Relaxed structures from a DFT study of the aqueous cleavage of the Si-Si bond of SiH2(OH)-SiH3 (a cluster model of silicon) by F⁻; 3 further explicit waters

They can include metastable forms and fragments. Learned potentials proposed many of the starting structures.

The reactants' complex (1 F, 12 H, 4 O and 2 Si atoms, charge -1, singlet), relaxed in B3LYP-D4 in a continuum of water:
19
pbc="F F F"
O -0.029 0.519 1.738
Si -1.395 -0.383 1.492
Si -1.245 -1.717 -0.442
F 0.668 1.947 -0.2
O 2.377 -0.977 1.313
O 2.272 0.192 -1.247
O -1.519 2.232 -1.602
H 0.254 1.133 0.976
H -2.603 0.485 1.392
H -1.553 -1.249 2.689
H -1.074 -0.881 -1.661
H -2.492 -2.516 -0.602
H -0.097 -2.659 -0.361
H -1.676 1.365 -2.005
H 2.456 -0.648 0.389
H 1.676 0.913 -0.897
H 1.576 -0.514 1.632
H 3.082 0.644 -1.523
H -0.679 2.115 -1.082

The products' complex (1 F, 12 H, 4 O and 2 Si atoms, charge -1, singlet), relaxed in B3LYP-D4 in a continuum of water:
19
pbc="F F F"
O 0.57 1.005 -0.803
Si 0.581 0.522 -2.309
Si -0.956 -2.187 0.118
F 1.476 1.527 -3.266
O -1.464 1.877 0.6
O 2.087 0.231 1.185
O 0.064 1.222 2.881
H 2.099 -0.738 1.181
H -0.755 0.544 -2.965
H 1.232 -0.798 -2.528
H 0.519 -2.315 0.196
H -1.574 -3.512 0.38
H -1.432 -1.217 1.132
H -2.18 1.232 0.497
H -0.721 1.536 0.009
H 1.538 0.488 0.379
H -1.349 -1.731 -1.237
H -0.557 1.478 2.162
H 0.822 0.836 2.387

An intermediate (1 F, 12 H, 4 O and 2 Si atoms, charge -1, singlet), relaxed in B3LYP-D4 in a continuum of water:
19
pbc="F F F"
O -1.453 -1.092 -1.556
Si 0.282 -0.622 -1.428
Si -0.08 1.642 -0.868
F 2.102 -0.22 -1.153
O -0.051 -0.662 2.687
O -2.305 -0.743 0.983
O 2.488 -0.231 1.485
H -1.967 -0.581 -2.2
H 0.625 -0.926 -2.846
H 0.469 -1.68 -0.403
H 0.715 2.556 -1.741
H -1.503 2.081 -0.985
H 0.339 1.946 0.531
H 0.778 -0.496 2.189
H -0.776 -0.664 2.024
H -2.778 0.102 1.018
H -2.073 -0.868 0.022
H 2.405 -0.2 0.501
H 2.781 0.658 1.737

An intermediate (1 F, 12 H, 4 O and 2 Si atoms, charge -1, singlet), relaxed in B3LYP-D4 in a continuum of water:
19
pbc="F F F"
O -0.171 -1.107 -1.442
Si 0.909 -2.226 -0.975
Si -2.366 -0.383 0.753
F 1.943 -1.565 0.114
O 0.724 1.446 -2.309
O 1.127 2.728 0.153
O 0.999 0.571 1.876
H -0.942 -0.873 -0.76
H 1.742 -2.622 -2.123
H 0.291 -3.361 -0.262
H -3.363 0.754 0.585
H -1.742 0.108 2.063
H -3.305 -1.409 1.369
H 0.857 1.915 -1.455
H 0.405 0.558 -2.048
H 1.07 1.982 0.801
H 0.375 3.3 0.369
H 0.05 0.346 1.918
H 1.397 -0.161 1.374
